Relaxed surfaces of KSn3As3 (Pnma)

Miller indices refer to the conventional cell with roughly a = 10.4 Å, b = 4.2 Å, c = 19.6 Å. A slab's termination, or an adsorbate's site, needn't be the most stable one. Unless it was free, the lattice is the bulk crystal's, which may come from another functional.

A (001) slab (12 As, 4 K and 12 Sn atoms), relaxed in r2SCAN+rVV10:
28
Lattice="4.1001 0 0 0 10.2792 0 0 0 33.1635" pbc="T T F"
K 3.075 2.764 8.052
As 3.075 8.813 8.072
Sn 1.025 10.245 9.101
As 1.025 5.165 9.24
Sn 3.075 6.793 9.686
As 3.075 2.239 11.208
Sn 1.025 3.927 11.602
Sn 1.025 9.112 11.815
As 3.075 7.433 12.236
Sn 3.075 1.656 13.744
As 1.025 0.041 14.213
Sn 1.025 5.225 14.23
As 3.075 3.75 15.275
K 3.075 7.966 15.676
K 1.025 2.313 17.488
As 1.025 6.529 17.889
Sn 3.075 5.055 18.933
As 3.075 10.238 18.95
Sn 1.025 8.623 19.419
As 1.025 2.846 20.927
Sn 3.075 1.167 21.349
Sn 3.075 6.352 21.562
As 1.025 8.04 21.955
Sn 1.025 3.486 23.478
As 3.075 5.114 23.923
Sn 3.075 0.034 24.063
As 1.025 1.466 25.091
K 1.025 7.516 25.112

A (001) slab with O added as an adsorbate (24 As, 8 K, 1 O and 24 Sn atoms), relaxed in r2SCAN+rVV10 with the first 44 atoms held:
57
Lattice="8.2002 0 0 0 10.2792 0 0 0 33.1635" pbc="T T F"
K 3.075 2.764 6.802
K 7.175 2.764 6.802
As 3.075 8.813 6.822
As 7.175 8.813 6.822
Sn 1.025 10.245 7.851
Sn 5.125 10.245 7.851
As 1.025 5.165 7.99
As 5.125 5.165 7.99
Sn 3.075 6.793 8.436
Sn 7.175 6.793 8.436
As 3.075 2.239 9.958
As 7.175 2.239 9.958
Sn 1.025 3.927 10.352
Sn 5.125 3.927 10.352
Sn 1.025 9.112 10.565
Sn 5.125 9.112 10.565
As 3.075 7.433 10.986
As 7.175 7.433 10.986
Sn 3.075 1.656 12.494
Sn 7.175 1.656 12.494
As 1.025 0.041 12.963
As 5.125 0.041 12.963
Sn 1.025 5.225 12.98
Sn 5.125 5.225 12.98
As 3.075 3.75 14.025
As 7.175 3.75 14.025
K 3.075 7.966 14.426
K 7.175 7.966 14.426
K 1.025 2.313 16.238
K 5.125 2.313 16.238
As 1.025 6.529 16.639
As 5.125 6.529 16.639
Sn 3.075 5.055 17.683
Sn 7.175 5.055 17.683
As 3.075 10.238 17.7
As 7.175 10.238 17.7
Sn 1.025 8.623 18.169
Sn 5.125 8.623 18.169
As 1.025 2.846 19.677
As 5.125 2.846 19.677
Sn 3.075 1.167 20.099
Sn 7.175 1.167 20.099
Sn 3.075 6.352 20.312
Sn 7.175 6.352 20.312
As 1.023 8.04 20.713
As 5.127 8.04 20.713
Sn 1.039 3.524 22.211
Sn 5.112 3.524 22.211
As 3.075 5.138 22.678
As 7.175 5.107 22.668
Sn 3.076 10.275 22.783
Sn 7.175 0.381 22.94
O 7.172 8.872 23.638
As 1.136 1.556 23.897
As 5.015 1.557 23.898
K 0.968 7.521 23.986
K 5.18 7.518 23.989

A (001) slab with O added as an adsorbate (24 As, 8 K, 1 O and 24 Sn atoms), relaxed in r2SCAN+rVV10 with the first 44 atoms held:
57
Lattice="8.2002 0 0 0 10.2792 0 0 0 33.1635" pbc="T T F"
K 3.075 2.764 6.802
K 7.175 2.764 6.802
As 3.075 8.813 6.822
As 7.175 8.813 6.822
Sn 1.025 10.245 7.851
Sn 5.125 10.245 7.851
As 1.025 5.165 7.99
As 5.125 5.165 7.99
Sn 3.075 6.793 8.436
Sn 7.175 6.793 8.436
As 3.075 2.239 9.958
As 7.175 2.239 9.958
Sn 1.025 3.927 10.352
Sn 5.125 3.927 10.352
Sn 1.025 9.112 10.565
Sn 5.125 9.112 10.565
As 3.075 7.433 10.986
As 7.175 7.433 10.986
Sn 3.075 1.656 12.494
Sn 7.175 1.656 12.494
As 1.025 0.041 12.963
As 5.125 0.041 12.963
Sn 1.025 5.225 12.98
Sn 5.125 5.225 12.98
As 3.075 3.75 14.025
As 7.175 3.75 14.025
K 3.075 7.966 14.426
K 7.175 7.966 14.426
K 1.025 2.313 16.238
K 5.125 2.313 16.238
As 1.025 6.529 16.639
As 5.125 6.529 16.639
Sn 3.075 5.055 17.683
Sn 7.175 5.055 17.683
As 3.075 10.238 17.7
As 7.175 10.238 17.7
Sn 1.025 8.623 18.169
Sn 5.125 8.623 18.169
As 1.025 2.846 19.677
As 5.125 2.846 19.677
Sn 3.075 1.167 20.099
Sn 7.175 1.167 20.099
Sn 3.075 6.352 20.312
Sn 7.175 6.352 20.312
As 1.027 8.026 20.732
As 5.122 8.025 20.732
Sn 0.909 3.381 22.262
Sn 5.237 3.378 22.263
As 3.076 4.915 22.532
As 7.172 5.126 22.691
Sn 3.073 10.25 22.762
Sn 7.177 10.194 22.753
As 1.003 1.35 23.836
As 5.147 1.345 23.836
O 3.082 5.941 23.907
K 1.082 7.484 24.03
K 5.074 7.495 24.034

A (001) slab with O added as an adsorbate (24 As, 8 K, 1 O and 24 Sn atoms), relaxed in r2SCAN+rVV10 with the first 44 atoms held:
57
Lattice="8.2002 0 0 0 10.2792 0 0 0 33.1635" pbc="T T F"
K 3.075 2.764 6.802
K 7.175 2.764 6.802
As 3.075 8.813 6.822
As 7.175 8.813 6.822
Sn 1.025 10.245 7.851
Sn 5.125 10.245 7.851
As 1.025 5.165 7.99
As 5.125 5.165 7.99
Sn 3.075 6.793 8.436
Sn 7.175 6.793 8.436
As 3.075 2.239 9.958
As 7.175 2.239 9.958
Sn 1.025 3.927 10.352
Sn 5.125 3.927 10.352
Sn 1.025 9.112 10.565
Sn 5.125 9.112 10.565
As 3.075 7.433 10.986
As 7.175 7.433 10.986
Sn 3.075 1.656 12.494
Sn 7.175 1.656 12.494
As 1.025 0.041 12.963
As 5.125 0.041 12.963
Sn 1.025 5.225 12.98
Sn 5.125 5.225 12.98
As 3.075 3.75 14.025
As 7.175 3.75 14.025
K 3.075 7.966 14.426
K 7.175 7.966 14.426
K 1.025 2.313 16.238
K 5.125 2.313 16.238
As 1.025 6.529 16.639
As 5.125 6.529 16.639
Sn 3.075 5.055 17.683
Sn 7.175 5.055 17.683
As 3.075 10.238 17.7
As 7.175 10.238 17.7
Sn 1.025 8.623 18.169
Sn 5.125 8.623 18.169
As 1.025 2.846 19.677
As 5.125 2.846 19.677
Sn 3.075 1.167 20.099
Sn 7.175 1.167 20.099
Sn 3.075 6.352 20.312
Sn 7.175 6.352 20.312
As 1.025 8.042 20.705
As 5.132 8.028 20.712
Sn 5.11 3.569 22.198
Sn 1.048 3.421 22.253
As 3.033 5.146 22.673
As 7.23 5.1 22.674
Sn 3.378 10.076 22.714
Sn 6.938 0.121 22.849
O 1.732 0.176 23.931
As 4.959 1.605 23.859
K 5.201 7.303 23.917
K 1.031 7.869 23.937
As 0.597 1.557 24.125

A (001) slab (24 As, 8 K and 24 Sn atoms), relaxed in r2SCAN+rVV10 with the first 44 atoms held:
56
Lattice="8.2002 0 0 0 10.2792 0 0 0 33.1635" pbc="T T F"
K 3.075 2.764 6.802
K 7.175 2.764 6.802
As 3.075 8.813 6.822
As 7.175 8.813 6.822
Sn 1.025 10.245 7.851
Sn 5.125 10.245 7.851
As 1.025 5.165 7.99
As 5.125 5.165 7.99
Sn 3.075 6.793 8.436
Sn 7.175 6.793 8.436
As 3.075 2.239 9.958
As 7.175 2.239 9.958
Sn 1.025 3.927 10.352
Sn 5.125 3.927 10.352
Sn 1.025 9.112 10.565
Sn 5.125 9.112 10.565
As 3.075 7.433 10.986
As 7.175 7.433 10.986
Sn 3.075 1.656 12.494
Sn 7.175 1.656 12.494
As 1.025 0.041 12.963
As 5.125 0.041 12.963
Sn 1.025 5.225 12.98
Sn 5.125 5.225 12.98
As 3.075 3.75 14.025
As 7.175 3.75 14.025
K 3.075 7.966 14.426
K 7.175 7.966 14.426
K 1.025 2.313 16.238
K 5.125 2.313 16.238
As 1.025 6.529 16.639
As 5.125 6.529 16.639
Sn 3.075 5.055 17.683
Sn 7.175 5.055 17.683
As 3.075 10.238 17.7
As 7.175 10.238 17.7
Sn 1.025 8.623 18.169
Sn 5.125 8.623 18.169
As 1.025 2.846 19.677
As 5.125 2.846 19.677
Sn 3.075 1.167 20.099
Sn 7.175 1.167 20.099
Sn 3.075 6.352 20.312
Sn 7.175 6.352 20.312
As 1.026 8.038 20.709
As 5.124 8.038 20.709
Sn 1.024 3.481 22.226
Sn 5.126 3.481 22.226
As 3.075 5.104 22.668
As 7.175 5.106 22.668
Sn 3.075 0.034 22.809
Sn 7.175 0.028 22.803
As 1.023 1.462 23.838
As 5.127 1.463 23.838
K 1.027 7.495 23.861
K 5.124 7.494 23.861
